Relaxed structures from a DFT study of Pt(acac) adsorbed on Si-terminated PtSi(011) (axes b < a < c)

They can include metastable forms and reference structures, such as a clean host or a free molecule. Learned potentials proposed many of the starting structures, and made any amorphous part.

A slab (C5H7O2Pt49Si48), relaxed in rev-vdW-DF2 with the first 48 atoms held:
111
Lattice="13.2958 0 0 -5.9615 11.8844 0 0 0 27.5" pbc="T T F"
Si 6.135 1.099 6
Si 12.101 1.52 6
Si 1.321 4.07 6
Si 7.286 4.491 6
Si -3.494 7.041 6
Si 2.472 7.462 6
Si 4.988 10.012 6
Si -2.342 10.433 6
Pt 3.877 0.831 6.859
Pt 8.06 2.352 6.859
Pt -0.938 3.802 6.859
Pt 3.245 5.323 6.859
Pt 7.544 6.773 6.859
Pt -1.569 8.294 6.859
Pt 2.729 9.744 6.859
Pt 6.912 11.265 6.859
Pt 10.164 0.376 7.21
Pt 1.167 1.826 7.21
Pt 5.35 3.347 7.21
Pt 9.648 4.797 7.21
Pt 0.535 6.318 7.21
Pt 4.834 7.768 7.21
Pt -4.279 9.289 7.21
Pt 0.019 10.739 7.21
Si 7.906 0.108 8.069
Si 10.422 2.658 8.069
Si 3.091 3.079 8.069
Si 5.607 5.629 8.069
Si -1.723 6.051 8.069
Si 0.793 8.601 8.069
Si 6.758 9.022 8.069
Si -4.021 11.572 8.069
Si 4.608 0.151 9.099
Si 7.124 2.701 9.099
Si -0.206 3.122 9.099
Si 2.31 5.672 9.099
Si 8.275 6.093 9.099
Si -2.505 8.643 9.099
Si 3.461 9.065 9.099
Si 5.977 11.615 9.099
Pt 0.567 0.984 9.958
Pt 4.866 2.433 9.958
Pt 9.049 3.955 9.958
Pt 0.051 5.405 9.958
Pt 4.234 6.926 9.958
Pt 8.533 8.376 9.958
Pt -0.58 9.897 9.958
Pt 3.719 11.347 9.958
Pt 2.15 3.433 10.221
Pt 6.956 0.474 10.266
Pt 11.176 1.959 10.262
Pt 6.367 4.933 10.275
Pt -2.69 6.42 10.276
Pt 1.546 7.912 10.273
Pt 5.804 9.381 10.264
Pt -3.278 10.88 10.269
Si 2.876 1.287 11.125
Si 8.947 1.637 11.133
Si -1.988 4.268 11.076
Si 4.131 4.616 11.105
Si 6.515 7.24 11.126
Si -0.696 7.603 11.108
Si 1.697 10.218 11.129
Si 7.779 10.561 11.116
Si 0.71 4.662 12.239
Si -0.411 1.202 12.327
Si 5.516 1.628 12.314
Si 8.053 4.169 12.304
Si 3.252 7.208 12.278
Si 9.209 7.53 12.285
Si -1.562 10.15 12.28
Si 4.397 10.558 12.294
Pt 1.522 2.538 12.84
Pt 5.242 8.392 13.046
Pt -3.877 9.825 13.036
Pt 10.551 0.972 13.051
Pt -1.265 3.401 13.141
Pt 5.705 3.928 13.087
Pt 10.033 5.372 13.114
Pt 0.901 6.925 13.074
Pt 0.41 11.342 13.061
Pt 3.551 0.406 13.24
Pt 7.832 1.886 13.213
Pt 3.04 4.946 13.18
Pt 7.249 6.328 13.196
Pt -1.771 7.853 13.218
Pt 2.432 9.338 13.205
Pt 6.726 10.806 13.232
Si 3.748 2.754 14.089
Si -0.976 5.683 14.072
Si 9.775 3.111 14.173
Si 4.974 6.151 14.164
Si 7.492 8.604 14.191
Si 0.148 9.106 14.175
Si 2.682 11.627 14.19
Si -4.592 11.726 14.362
Pt 2.148 1.689 15.41
O -0.623 5.381 15.704
H 10.077 5.988 16.17
H 12.308 0.808 16.539
O 0.847 3.004 16.478
C -1.428 4.95 16.688
C -0.252 2.729 17.04
C -2.55 5.866 17.042
C -1.246 3.739 17.305
H -2.15 6.867 17.271
C -0.572 1.318 17.428
H 0.344 0.781 17.713
H 10.164 5.495 17.893
H 11.292 3.471 18.041
H 11.976 1.264 18.228

A slab (C5H7O2Pt49Si48), relaxed in rev-vdW-DF2 with the first 48 atoms held:
111
Lattice="13.2958 0 0 -5.9615 11.8844 0 0 0 27.5" pbc="T T F"
Si 6.135 1.099 6
Si 12.101 1.52 6
Si 1.321 4.07 6
Si 7.286 4.491 6
Si -3.494 7.041 6
Si 2.472 7.462 6
Si 4.988 10.012 6
Si -2.342 10.433 6
Pt 3.877 0.831 6.859
Pt 8.06 2.352 6.859
Pt -0.938 3.802 6.859
Pt 3.245 5.323 6.859
Pt 7.544 6.773 6.859
Pt -1.569 8.294 6.859
Pt 2.729 9.744 6.859
Pt 6.912 11.265 6.859
Pt 10.164 0.376 7.21
Pt 1.167 1.826 7.21
Pt 5.35 3.347 7.21
Pt 9.648 4.797 7.21
Pt 0.535 6.318 7.21
Pt 4.834 7.768 7.21
Pt -4.279 9.289 7.21
Pt 0.019 10.739 7.21
Si 7.906 0.108 8.069
Si 10.422 2.658 8.069
Si 3.091 3.079 8.069
Si 5.607 5.629 8.069
Si -1.723 6.051 8.069
Si 0.793 8.601 8.069
Si 6.758 9.022 8.069
Si -4.021 11.572 8.069
Si 4.608 0.151 9.099
Si 7.124 2.701 9.099
Si -0.206 3.122 9.099
Si 2.31 5.672 9.099
Si 8.275 6.093 9.099
Si -2.505 8.643 9.099
Si 3.461 9.065 9.099
Si 5.977 11.615 9.099
Pt 0.567 0.984 9.958
Pt 4.866 2.433 9.958
Pt 9.049 3.955 9.958
Pt 0.051 5.405 9.958
Pt 4.234 6.926 9.958
Pt 8.533 8.376 9.958
Pt -0.58 9.897 9.958
Pt 3.719 11.347 9.958
Pt 5.795 9.357 10.216
Pt 6.939 0.481 10.285
Pt 11.161 1.977 10.281
Pt 2.142 3.432 10.261
Pt 6.365 4.936 10.264
Pt -2.682 6.41 10.258
Pt 1.538 7.915 10.271
Pt -3.223 10.879 10.294
Si 7.826 10.547 10.973
Si 8.93 1.66 11.138
Si -1.98 4.276 11.148
Si 4.125 4.611 11.122
Si 6.532 7.22 11.114
Si -0.704 7.591 11.126
Si 1.662 10.222 11.112
Si 2.853 1.299 11.154
Si -0.444 1.252 12.237
Si 4.317 10.565 12.242
Si 5.535 1.638 12.314
Si 8.046 4.215 12.309
Si 0.693 4.616 12.292
Si 3.18 7.138 12.273
Si 9.193 7.614 12.323
Si -1.602 10.176 12.329
Pt 6.63 10.775 12.915
Pt 5.73 3.973 13.035
Pt 0.872 6.933 13.037
Pt 5.157 8.328 12.965
Pt 10.548 0.996 13.112
Pt 1.522 2.421 13.051
Pt 10.008 5.423 13.068
Pt -3.958 9.918 13.117
Pt 7.834 1.919 13.238
Pt -1.251 3.398 13.24
Pt 2.987 4.858 13.195
Pt -1.814 7.875 13.211
Pt 2.395 9.347 13.191
Pt 0.387 11.346 13.153
Pt 3.563 0.47 13.279
Pt 7.231 6.44 13.275
Si 4.924 6.106 14.148
Si 7.362 8.783 14.121
Si 2.689 11.65 14.14
Si 1.218 0.181 14.176
Si 3.822 2.752 14.162
Si 9.757 3.151 14.215
Si -1.018 5.706 14.171
Si 0.126 9.088 14.189
Pt 12.484 0.101 15.33
H 4.761 9.753 15.262
O 7.106 9.062 15.771
O 3.022 11.463 15.796
C 5.119 10.401 16.071
C 6.541 10.177 16.412
C 4.212 11.382 16.463
H 9.99 1.441 17.326
C 10.196 0.408 17.647
H -5.074 10.306 17.722
C 7.127 10.268 17.797
H 11.144 0.382 18.191
H 9.383 0.115 18.333
H 6.78 11.146 18.349
H 6.853 9.36 18.361

A slab (C5H7O2Pt49Si48), relaxed in rev-vdW-DF2 with the first 48 atoms held:
111
Lattice="13.2958 0 0 -5.9615 11.8844 0 0 0 27.5" pbc="T T F"
Si 6.135 1.099 6
Si 12.101 1.52 6
Si 1.321 4.07 6
Si 7.286 4.491 6
Si -3.494 7.041 6
Si 2.472 7.462 6
Si 4.988 10.012 6
Si -2.342 10.433 6
Pt 3.877 0.831 6.859
Pt 8.06 2.352 6.859
Pt -0.938 3.802 6.859
Pt 3.245 5.323 6.859
Pt 7.544 6.773 6.859
Pt -1.569 8.294 6.859
Pt 2.729 9.744 6.859
Pt 6.912 11.265 6.859
Pt 10.164 0.376 7.21
Pt 1.167 1.826 7.21
Pt 5.35 3.347 7.21
Pt 9.648 4.797 7.21
Pt 0.535 6.318 7.21
Pt 4.834 7.768 7.21
Pt -4.279 9.289 7.21
Pt 0.019 10.739 7.21
Si 7.906 0.108 8.069
Si 10.422 2.658 8.069
Si 3.091 3.079 8.069
Si 5.607 5.629 8.069
Si -1.723 6.051 8.069
Si 0.793 8.601 8.069
Si 6.758 9.022 8.069
Si -4.021 11.572 8.069
Si 4.608 0.151 9.099
Si 7.124 2.701 9.099
Si -0.206 3.122 9.099
Si 2.31 5.672 9.099
Si 8.275 6.093 9.099
Si -2.505 8.643 9.099
Si 3.461 9.065 9.099
Si 5.977 11.615 9.099
Pt 0.567 0.984 9.958
Pt 4.866 2.433 9.958
Pt 9.049 3.955 9.958
Pt 0.051 5.405 9.958
Pt 4.234 6.926 9.958
Pt 8.533 8.376 9.958
Pt -0.58 9.897 9.958
Pt 3.719 11.347 9.958
Pt 6.953 0.465 10.26
Pt 11.176 1.967 10.251
Pt 2.133 3.438 10.268
Pt 6.365 4.935 10.261
Pt -2.673 6.412 10.279
Pt 1.539 7.921 10.255
Pt 5.805 9.383 10.268
Pt -3.268 10.883 10.261
Si 2.847 1.29 11.111
Si 8.946 1.634 11.117
Si -1.967 4.271 11.136
Si 4.128 4.617 11.092
Si 6.513 7.24 11.115
Si -0.697 7.591 11.146
Si 1.712 10.213 11.122
Si 7.797 10.554 11.12
Si -0.407 1.206 12.307
Si 5.581 1.601 12.275
Si 8.066 4.178 12.283
Si 0.715 4.579 12.299
Si 3.277 7.156 12.277
Si 9.193 7.594 12.269
Si -1.562 10.119 12.285
Si 4.412 10.544 12.277
Pt 0.972 6.984 12.918
Pt 10.534 0.937 13.023
Pt 5.753 3.906 13.038
Pt -3.889 9.891 13.032
Pt 1.607 2.382 13.069
Pt 9.999 5.42 13.082
Pt 5.232 8.362 13.061
Pt 0.423 11.309 13.062
Pt 3.618 0.41 13.198
Pt 7.862 1.883 13.216
Pt -1.294 3.312 13.176
Pt 3.095 4.85 13.218
Pt 7.252 6.359 13.186
Pt 2.483 9.362 13.203
Pt 6.709 10.798 13.208
Pt -1.813 7.85 13.256
Si 3.875 2.694 14.098
Si 4.994 6.096 14.139
Si 0.186 9.024 14.106
Si 1.323 0.145 14.16
Si 9.79 3.132 14.16
Si 7.511 8.652 14.188
Si 2.703 11.625 14.193
Si -1.273 5.777 14.357
Pt 0.703 4.764 14.707
O 4.093 2.543 15.758
H 6.719 2.96 16.064
O 1.963 4.193 16.381
H 2.779 6.956 16.463
C 4.716 3.301 16.677
C 6.105 2.86 16.978
C 2.814 4.904 16.976
H 6.107 1.789 17.238
C 4.131 4.393 17.263
C 2.496 6.325 17.328
H 1.416 6.447 17.485
H 6.56 3.442 17.787
H 4.748 4.961 17.959
H 3.063 6.679 18.199

A slab (C5H7O2Pt49Si48), relaxed in rev-vdW-DF2 with the first 48 atoms held:
111
Lattice="13.2958 0 0 -5.9615 11.8844 0 0 0 27.5" pbc="T T F"
Si 6.135 1.099 6
Si 12.101 1.52 6
Si 1.321 4.07 6
Si 7.286 4.491 6
Si -3.494 7.041 6
Si 2.472 7.462 6
Si 4.988 10.012 6
Si -2.342 10.433 6
Pt 3.877 0.831 6.859
Pt 8.06 2.352 6.859
Pt -0.938 3.802 6.859
Pt 3.245 5.323 6.859
Pt 7.544 6.773 6.859
Pt -1.569 8.294 6.859
Pt 2.729 9.744 6.859
Pt 6.912 11.265 6.859
Pt 10.164 0.376 7.21
Pt 1.167 1.826 7.21
Pt 5.35 3.347 7.21
Pt 9.648 4.797 7.21
Pt 0.535 6.318 7.21
Pt 4.834 7.768 7.21
Pt -4.279 9.289 7.21
Pt 0.019 10.739 7.21
Si 7.906 0.108 8.069
Si 10.422 2.658 8.069
Si 3.091 3.079 8.069
Si 5.607 5.629 8.069
Si -1.723 6.051 8.069
Si 0.793 8.601 8.069
Si 6.758 9.022 8.069
Si -4.021 11.572 8.069
Si 4.608 0.151 9.099
Si 7.124 2.701 9.099
Si -0.206 3.122 9.099
Si 2.31 5.672 9.099
Si 8.275 6.093 9.099
Si -2.505 8.643 9.099
Si 3.461 9.065 9.099
Si 5.977 11.615 9.099
Pt 0.567 0.984 9.958
Pt 4.866 2.433 9.958
Pt 9.049 3.955 9.958
Pt 0.051 5.405 9.958
Pt 4.234 6.926 9.958
Pt 8.533 8.376 9.958
Pt -0.58 9.897 9.958
Pt 3.719 11.347 9.958
Pt -3.288 10.87 10.237
Pt 6.958 0.475 10.268
Pt 11.179 1.967 10.264
Pt 2.12 3.442 10.3
Pt 6.355 4.938 10.274
Pt -2.676 6.414 10.265
Pt 1.555 7.906 10.272
Pt 5.8 9.385 10.258
Si 2.861 1.3 11.062
Si 8.95 1.642 11.129
Si -1.97 4.271 11.126
Si 4.12 4.623 11.12
Si 6.507 7.246 11.12
Si -0.683 7.572 11.102
Si 1.718 10.214 11.108
Si 7.777 10.556 11.115
Si -0.421 1.257 12.307
Si 5.537 1.646 12.284
Si 8.043 4.195 12.29
Si 0.708 4.638 12.296
Si 3.224 7.208 12.286
Si 9.177 7.576 12.28
Si -1.593 10.129 12.251
Si 4.384 10.591 12.289
Pt 10.017 5.41 13.036
Pt 5.21 8.407 13.037
Pt -3.928 9.881 13.04
Pt 0.415 11.324 13.046
Pt 3.609 0.381 13.07
Pt 10.546 1.005 13.063
Pt 1.574 2.473 13.06
Pt 5.709 3.951 13.064
Pt 0.887 6.947 13.096
Pt 7.833 1.901 13.206
Pt -1.243 3.418 13.214
Pt 3.02 4.946 13.203
Pt 7.222 6.356 13.197
Pt -1.795 7.853 13.189
Pt 2.45 9.37 13.218
Pt 6.688 10.836 13.217
Si 1.297 0.126 14.145
Si 3.824 2.819 14.146
Si 0.148 9.117 14.079
Si 9.772 3.157 14.181
Si -1.012 5.699 14.172
Si 4.958 6.165 14.183
Si 7.468 8.647 14.153
Si 2.679 11.65 14.184
Pt 2.55 1.479 15.509
H -1.584 11.185 15.601
O -0.033 9.129 15.767
C -1.325 10.915 16.63
C -0.517 9.811 16.803
O 3.291 0.842 17.339
C -1.867 11.777 17.628
H 0.219 8.151 17.9
C -0.07 9.191 18.093
H 0.819 9.717 18.479
H -0.843 9.215 18.866
C -1.547 11.696 19.098
H -0.472 11.572 19.279
H 4.062 0.729 19.58
H -2.068 10.843 19.559

A slab (C5H7O2Pt49Si48), relaxed in rev-vdW-DF2 with the first 48 atoms held:
111
Lattice="13.2958 0 0 -5.9615 11.8844 0 0 0 27.5" pbc="T T F"
Si 6.135 1.099 6
Si 12.101 1.52 6
Si 1.321 4.07 6
Si 7.286 4.491 6
Si -3.494 7.041 6
Si 2.472 7.462 6
Si 4.988 10.012 6
Si -2.342 10.433 6
Pt 3.877 0.831 6.859
Pt 8.06 2.352 6.859
Pt -0.938 3.802 6.859
Pt 3.245 5.323 6.859
Pt 7.544 6.773 6.859
Pt -1.569 8.294 6.859
Pt 2.729 9.744 6.859
Pt 6.912 11.265 6.859
Pt 10.164 0.376 7.21
Pt 1.167 1.826 7.21
Pt 5.35 3.347 7.21
Pt 9.648 4.797 7.21
Pt 0.535 6.318 7.21
Pt 4.834 7.768 7.21
Pt -4.279 9.289 7.21
Pt 0.019 10.739 7.21
Si 7.906 0.108 8.069
Si 10.422 2.658 8.069
Si 3.091 3.079 8.069
Si 5.607 5.629 8.069
Si -1.723 6.051 8.069
Si 0.793 8.601 8.069
Si 6.758 9.022 8.069
Si -4.021 11.572 8.069
Si 4.608 0.151 9.099
Si 7.124 2.701 9.099
Si -0.206 3.122 9.099
Si 2.31 5.672 9.099
Si 8.275 6.093 9.099
Si -2.505 8.643 9.099
Si 3.461 9.065 9.099
Si 5.977 11.615 9.099
Pt 0.567 0.984 9.958
Pt 4.866 2.433 9.958
Pt 9.049 3.955 9.958
Pt 0.051 5.405 9.958
Pt 4.234 6.926 9.958
Pt 8.533 8.376 9.958
Pt -0.58 9.897 9.958
Pt 3.719 11.347 9.958
Pt 11.161 1.976 10.221
Pt 6.954 0.461 10.268
Pt 2.137 3.442 10.274
Pt 6.36 4.944 10.264
Pt -2.688 6.418 10.274
Pt 1.542 7.909 10.266
Pt 5.796 9.384 10.259
Pt -3.257 10.873 10.278
Si 2.865 1.301 11.114
Si 8.918 1.658 11.123
Si -1.964 4.277 11.101
Si 4.129 4.615 11.124
Si 6.508 7.247 11.13
Si -0.69 7.582 11.127
Si 1.712 10.204 11.12
Si 7.799 10.536 11.076
Si -0.388 1.237 12.248
Si 5.53 1.663 12.278
Si 8.036 4.174 12.305
Si 0.745 4.652 12.28
Si 3.225 7.186 12.293
Si 9.176 7.581 12.3
Si -1.635 10.123 12.284
Si 4.354 10.575 12.333
Pt 10.641 1.015 12.844
Pt 5.712 3.969 13.049
Pt 0.911 6.964 13.047
Pt 5.2 8.381 13.039
Pt 0.324 11.338 13.049
Pt 1.547 2.423 13.089
Pt 10.011 5.378 13.08
Pt -3.929 9.884 13.116
Pt 6.708 10.789 13.144
Pt 3.57 0.45 13.225
Pt 7.821 1.869 13.23
Pt -1.179 3.449 13.175
Pt 3.013 4.884 13.202
Pt 7.232 6.36 13.209
Pt -1.829 7.829 13.2
Pt 2.408 9.378 13.235
Si 1.278 0.16 14.091
Si 9.827 3.112 14.06
Si 3.842 2.744 14.156
Si -0.97 5.713 14.175
Si 4.953 6.128 14.187
Si 7.461 8.642 14.172
Si 0.094 9.074 14.18
Si 2.358 11.557 14.386
Pt 9.573 1.261 15.421
O 0.734 0.262 15.688
O 11.389 0.929 16.503
H 3.13 1.296 16.461
C 1.053 0.915 16.808
H 11.271 3.725 17.081
C 2.481 0.837 17.228
C 12.002 1.745 17.247
H -3.177 11.665 17.299
C 0.11 1.604 17.529
C 11.273 2.916 17.835
H 10.225 2.65 18.037
H 2.654 1.336 18.188
H 0.484 2.161 18.388
H -1.539 3.302 18.741

A slab (C5H7O2Pt49Si48), relaxed in rev-vdW-DF2 with the first 48 atoms held:
111
Lattice="13.2958 0 0 -5.9615 11.8844 0 0 0 27.5" pbc="T T F"
Si 6.135 1.099 6
Si 12.101 1.52 6
Si 1.321 4.07 6
Si 7.286 4.491 6
Si -3.494 7.041 6
Si 2.472 7.462 6
Si 4.988 10.012 6
Si -2.342 10.433 6
Pt 3.877 0.831 6.859
Pt 8.06 2.352 6.859
Pt -0.938 3.802 6.859
Pt 3.245 5.323 6.859
Pt 7.544 6.773 6.859
Pt -1.569 8.294 6.859
Pt 2.729 9.744 6.859
Pt 6.912 11.265 6.859
Pt 10.164 0.376 7.21
Pt 1.167 1.826 7.21
Pt 5.35 3.347 7.21
Pt 9.648 4.797 7.21
Pt 0.535 6.318 7.21
Pt 4.834 7.768 7.21
Pt -4.279 9.289 7.21
Pt 0.019 10.739 7.21
Si 7.906 0.108 8.069
Si 10.422 2.658 8.069
Si 3.091 3.079 8.069
Si 5.607 5.629 8.069
Si -1.723 6.051 8.069
Si 0.793 8.601 8.069
Si 6.758 9.022 8.069
Si -4.021 11.572 8.069
Si 4.608 0.151 9.099
Si 7.124 2.701 9.099
Si -0.206 3.122 9.099
Si 2.31 5.672 9.099
Si 8.275 6.093 9.099
Si -2.505 8.643 9.099
Si 3.461 9.065 9.099
Si 5.977 11.615 9.099
Pt 0.567 0.984 9.958
Pt 4.866 2.433 9.958
Pt 9.049 3.955 9.958
Pt 0.051 5.405 9.958
Pt 4.234 6.926 9.958
Pt 8.533 8.376 9.958
Pt -0.58 9.897 9.958
Pt 3.719 11.347 9.958
Pt 6.366 4.956 10.198
Pt 6.953 0.471 10.271
Pt 11.181 1.964 10.28
Pt 2.127 3.439 10.288
Pt -2.67 6.405 10.271
Pt 1.544 7.909 10.258
Pt 5.786 9.394 10.289
Pt -3.276 10.88 10.261
Si 2.839 1.298 11.12
Si 8.954 1.609 11.138
Si -1.944 4.261 11.131
Si 4.076 4.666 11.056
Si 6.509 7.259 11.084
Si -0.679 7.577 11.121
Si 1.702 10.207 11.137
Si 7.793 10.552 11.126
Si 8.075 4.151 12.247
Si -0.446 1.216 12.301
Si 5.545 1.606 12.297
Si 0.709 4.588 12.297
Si 3.221 7.143 12.318
Si 9.238 7.593 12.267
Si -1.573 10.124 12.285
Si 4.393 10.528 12.321
Pt 5.724 4.007 12.737
Pt 0.91 6.901 13.048
Pt -3.886 9.893 13.04
Pt 10.543 0.959 13.111
Pt 1.517 2.391 13.138
Pt 10.021 5.361 13.053
Pt 7.298 6.391 13.123
Pt 0.396 11.308 13.057
Pt 3.57 0.435 13.19
Pt 3.025 4.838 13.206
Pt -1.787 7.816 13.202
Pt 5.195 8.274 13.162
Pt 2.441 9.325 13.223
Pt 6.679 10.777 13.208
Pt 7.843 1.832 13.256
Pt -1.235 3.403 13.257
Si 9.759 3.118 14.149
Si 5.055 5.946 14.121
Si 1.281 0.132 14.155
Si 3.8 2.732 14.219
Si -0.995 5.679 14.176
Si 7.519 8.639 14.159
Si 0.149 9.062 14.175
Si 2.707 11.591 14.222
Pt 5.918 2.754 15.15
H 7.669 4.993 15.303
O 9.417 3.302 15.805
O 5.316 5.643 15.764
C 7.287 4.293 16.057
C 8.199 3.309 16.428
C 5.857 4.491 16.372
H 8.424 1.327 17.179
C 8.142 2.325 17.549
H 4.154 4.305 17.652
C 5.247 4.35 17.743
H 7.156 2.269 18.018
H 8.888 2.611 18.31
H 5.592 3.453 18.266
H 5.507 5.237 18.346
